Relaxed surfaces of NiB (Cmcm)

Miller indices refer to the conventional cell with roughly a = 2.9 Å, b = 7.3 Å, c = 3.0 Å. A slab's termination, or an adsorbate's site, needn't be the most stable one. Unless it was free, the lattice is the bulk crystal's, which may come from another functional.

A (111) slab with CO added as an adsorbate (B16CNi16O), relaxed in RPBE with the first 16 atoms held:
34
Lattice="2.8857 4.0762 0 -5.1005 4.0762 0 0 0 20.8186" pbc="T T F"
B -4.082 3.839 5.82
B -0.089 3.839 5.82
Ni 0.966 1.876 5.983
Ni -0.142 5.952 5.983
B -1.047 2.443 6.299
Ni -2.134 4.311 6.287
Ni 1.859 4.311 6.287
B -2.154 6.519 6.299
B -0.132 1.607 7.701
B -1.239 5.683 7.701
Ni -4.104 3.78 7.957
Ni -0.111 3.78 7.957
Ni -2.11 2.149 8.385
Ni -3.217 6.226 8.385
B -2.119 4.328 8.504
B 1.874 4.328 8.504
B -1.19 3.485 9.813
B -2.307 7.558 9.807
Ni -0.113 1.579 9.925
Ni -1.21 5.662 9.931
Ni -3.201 4.039 10.333
Ni 0.8 4.01 10.417
B -2.085 2.131 10.606
B -3.195 6.198 10.597
B -1.196 1.302 11.98
Ni -1.22 3.522 12.005
B -2.272 5.383 12.046
Ni -2.275 7.572 11.976
Ni 0.801 1.833 12.298
Ni -0.317 5.987 12.325
B -3.246 3.993 12.493
B 0.773 4.072 12.729
C 0.835 3.651 14.158
O 0.857 3.362 15.285

A (111) slab with CO added as an adsorbate (B16CNi16O), relaxed in RPBE with the first 16 atoms held:
34
Lattice="2.8857 4.0762 0 -5.1005 4.0762 0 0 0 20.8186" pbc="T T F"
B -4.082 3.839 5.82
B -0.089 3.839 5.82
Ni 0.966 1.876 5.983
Ni -0.142 5.952 5.983
B -1.047 2.443 6.299
Ni -2.134 4.311 6.287
Ni 1.859 4.311 6.287
B -2.154 6.519 6.299
B -0.132 1.607 7.701
B -1.239 5.683 7.701
Ni -4.104 3.78 7.957
Ni -0.111 3.78 7.957
Ni -2.11 2.149 8.385
Ni -3.217 6.226 8.385
B -2.119 4.328 8.504
B 1.874 4.328 8.504
B -1.218 3.478 9.814
B -2.306 7.556 9.807
Ni -0.105 1.59 9.921
Ni -1.211 5.659 10.036
Ni 0.781 4.03 10.347
Ni -3.224 4.024 10.359
B -2.091 2.13 10.635
B -3.21 6.2 10.599
B -1.18 1.298 11.976
Ni -1.191 3.515 11.993
B -2.299 5.385 12.007
Ni -2.311 7.594 11.992
Ni 0.787 1.876 12.319
B -3.261 4.039 12.471
B 0.772 3.953 12.477
Ni -0.302 5.966 12.552
C -0.491 5.957 14.347
O -0.606 5.95 15.492
